Relaxed surfaces of YPtPb (P-62m)

Miller indices refer to the conventional cell with roughly a = 7.6 Å, c = 3.9 Å. A slab's termination, or an adsorbate's site, needn't be the most stable one. Unless it was free, the lattice is the bulk crystal's, which may come from another functional.

A (11-21) slab (9 Pb, 9 Pt and 9 Y atoms), relaxed in RPBE with the first 9 atoms held:
27
Lattice="8.8009 0 0 -1.6374 8.6472 0 0 0 22.3152" pbc="T T F"
Pt 6.242 0.453 10.456
Pt -0.716 6.218 10.456
Y 6.476 3.555 10.733
Y 2.288 7.024 10.733
Pb 3.681 1.64 11.197
Pb 0.926 3.922 11.197
Y 0.446 0.539 11.305
Pb 5.523 6.667 11.781
Pt 3.684 4.447 11.859
Pb 7.907 1.563 7.956
Pt 6.384 4.037 8.034
Pt 2.779 7.024 8.034
Pb 0.064 8.06 7.956
Y 4.63 1.25 8.179
Y 0.367 4.782 8.179
Y 5.736 6.924 8.634
Pb 3.605 4.352 8.751
Pt 1.717 2.073 9.059
Pt 8.033 2.586 13.183
Pt 1.047 8.374 13.183
Y 5.804 0.538 13.46
Y -0.551 5.803 13.46
Y 2.2 2.656 13.892
Pb 5.471 3.795 14.337
Pb 2.71 6.081 14.337
Pt 5.589 6.747 14.495
Pb 0.194 0.234 14.841

A (11-21) slab (9 Pb, 9 Pt and 9 Y atoms), relaxed in RPBE with the first 15 atoms held:
27
Lattice="8.8009 0 0 -1.6374 8.6472 0 0 0 22.3152" pbc="T T F"
Pb 7.907 1.563 6.706
Pb 0.064 8.06 6.706
Pt 6.384 4.037 6.784
Pt 2.779 7.024 6.784
Y 4.63 1.25 6.929
Y 0.367 4.782 6.929
Y 5.736 6.924 7.384
Pb 3.605 4.352 7.501
Pt 1.717 2.073 7.809
Pt 6.242 0.453 9.206
Pt -0.716 6.218 9.206
Y 6.476 3.555 9.483
Y 2.288 7.024 9.483
Pb 3.681 1.64 9.947
Pb 0.926 3.922 9.947
Y 0.413 0.498 9.959
Pt 3.683 4.445 10.534
Pb 5.452 6.582 10.491
Pt 8.019 2.555 11.899
Pt 1.019 8.354 11.899
Y 5.792 0.506 12.195
Y -0.581 5.785 12.195
Y 2.163 2.611 12.618
Pb 5.438 3.77 13.058
Pb 2.692 6.044 13.058
Pt 5.562 6.714 13.21
Pb 0.167 0.202 13.533

A (11-21) slab with C added as an adsorbate (1 C, 9 Pb, 9 Pt and 9 Y atoms), relaxed in RPBE with the first 14 atoms held:
28
Lattice="8.8009 0 0 -1.6374 8.6472 0 0 0 22.3152" pbc="T T F"
Pb 0.194 0.234 6.224
Pt 5.589 6.747 6.57
Pb 5.471 3.795 6.728
Pb 2.71 6.081 6.728
Y 2.2 2.656 7.173
Y 5.804 0.538 7.605
Y -0.551 5.803 7.605
Pt 8.033 2.586 7.882
Pt 1.047 8.374 7.882
Pt 3.684 4.447 9.206
Pb 5.523 6.667 9.284
Y 0.446 0.539 9.761
Pb 3.681 1.64 9.868
Pb 0.926 3.922 9.868
Y 6.452 3.493 10.227
Y 2.227 7.005 10.213
Pt -0.656 6.266 10.542
Pt 6.286 0.501 10.637
Pt 1.654 2.08 12.017
Pb 3.589 4.503 12.264
Y 5.995 6.821 12.474
C 4.408 8.536 12.658
Y 0.352 4.76 12.843
Pt 2.919 7.142 12.904
Y 4.456 1.524 13.023
Pt 6.351 3.957 13.001
Pb 0.191 8.016 13.16
Pb 7.884 1.544 13.316

A (11-21) slab with C added as an adsorbate (1 C, 9 Pb, 9 Pt and 9 Y atoms), relaxed in RPBE with the first 15 atoms held:
28
Lattice="8.8009 0 0 -1.6374 8.6472 0 0 0 22.3152" pbc="T T F"
Pb 7.907 1.563 6.706
Pb 0.064 8.06 6.706
Pt 6.384 4.037 6.784
Pt 2.779 7.024 6.784
Y 4.63 1.25 6.929
Y 0.367 4.782 6.929
Y 5.736 6.924 7.384
Pb 3.605 4.352 7.501
Pt 1.717 2.073 7.809
Pt 6.242 0.453 9.206
Pt -0.716 6.218 9.206
Y 6.476 3.555 9.483
Y 2.288 7.024 9.483
Pb 3.681 1.64 9.947
Pb 0.926 3.922 9.947
Y 0.43 0.427 10.015
Pb 5.446 6.541 10.537
Pt 3.636 4.452 10.553
Pt 1.236 8.33 11.944
C -0.061 1.418 12.109
Pt 7.737 3.159 12.099
Y 6.24 0.566 12.163
Y -0.472 5.933 12.163
Y 2.049 2.535 12.608
Pb 5.227 3.855 13.1
Pb 2.819 6.161 13.143
Pt 5.714 6.843 13.303
Pb -1.065 8.645 13.993

A (11-21) slab (9 Pb, 9 Pt and 9 Y atoms), relaxed in RPBE with the first 14 atoms held:
27
Lattice="8.8009 0 0 -1.6374 8.6472 0 0 0 22.3152" pbc="T T F"
Pb 0.194 0.234 6.224
Pt 5.589 6.747 6.57
Pb 5.471 3.795 6.728
Pb 2.71 6.081 6.728
Y 2.2 2.656 7.173
Y 5.804 0.538 7.605
Y -0.551 5.803 7.605
Pt 8.033 2.586 7.882
Pt 1.047 8.374 7.882
Pt 3.684 4.447 9.206
Pb 5.523 6.667 9.284
Y 0.446 0.539 9.761
Pb 3.681 1.64 9.868
Pb 0.926 3.922 9.868
Y 6.473 3.537 10.223
Y 2.278 7.023 10.221
Pt 6.293 0.482 10.621
Pt -0.693 6.277 10.612
Pt 1.74 2.102 12.005
Pb 3.627 4.38 12.292
Y 5.759 6.947 12.421
Y 4.668 1.29 12.869
Pt 6.411 4.048 12.949
Y 0.394 4.824 12.856
Pt 2.794 7.057 12.942
Pb 7.941 1.604 13.113
Pb 0.102 8.093 13.099

A (11-21) slab with CH3 added as an adsorbate (1 C, 3 H, 9 Pb, 9 Pt and 9 Y atoms), relaxed in RPBE with the first 14 atoms held:
31
Lattice="8.8009 0 0 -1.6374 8.6472 0 0 0 22.3152" pbc="T T F"
Pb 0.194 0.234 6.224
Pt 5.589 6.747 6.57
Pb 5.471 3.795 6.728
Pb 2.71 6.081 6.728
Y 2.2 2.656 7.173
Y 5.804 0.538 7.605
Y -0.551 5.803 7.605
Pt 8.033 2.586 7.882
Pt 1.047 8.374 7.882
Pt 3.684 4.447 9.206
Pb 5.523 6.667 9.284
Y 0.446 0.539 9.761
Pb 3.681 1.64 9.868
Pb 0.926 3.922 9.868
Y 6.464 3.565 10.216
Y 2.272 7.027 10.294
Pt 6.288 0.511 10.597
Pt -0.69 6.282 10.592
Pt 1.79 2.131 12.007
Pb 3.58 4.424 12.287
Y 5.717 6.941 12.413
Y 4.674 1.281 12.905
Y 0.361 4.843 12.862
Pb 7.971 1.628 13.019
Pt 6.361 4.06 12.951
Pb 0.063 8.067 13.007
Pt 2.889 7.02 13.252
C 3.201 8.37 14.974
H 5.766 0.324 15.078
H 3.971 0.37 15.23
H 3.253 7.634 15.788

A (11-21) slab with CH3 added as an adsorbate (1 C, 3 H, 9 Pb, 9 Pt and 9 Y atoms), relaxed in RPBE with the first 14 atoms held:
31
Lattice="8.8009 0 0 -1.6374 8.6472 0 0 0 22.3152" pbc="T T F"
Pb 0.194 0.234 6.224
Pt 5.589 6.747 6.57
Pb 5.471 3.795 6.728
Pb 2.71 6.081 6.728
Y 2.2 2.656 7.173
Y 5.804 0.538 7.605
Y -0.551 5.803 7.605
Pt 8.033 2.586 7.882
Pt 1.047 8.374 7.882
Pt 3.684 4.447 9.206
Pb 5.523 6.667 9.284
Y 0.446 0.539 9.761
Pb 3.681 1.64 9.868
Pb 0.926 3.922 9.868
Y 6.463 3.582 10.206
Y 2.26 7.011 10.287
Pt 6.308 0.529 10.588
Pt -0.717 6.276 10.578
Pt 1.829 2.121 12.005
Pb 3.611 4.399 12.299
Y 5.697 6.983 12.462
Y 0.414 4.907 12.849
Y 4.71 1.234 12.887
Pt 6.382 4.096 12.932
Pb 8.002 1.719 12.969
Pb 0.086 8.075 13.013
Pt 2.803 7.027 13.151
C 4.057 7.932 14.777
H 5.145 7.719 14.89
H 5.644 0.351 15.096
H 3.572 7.371 15.593
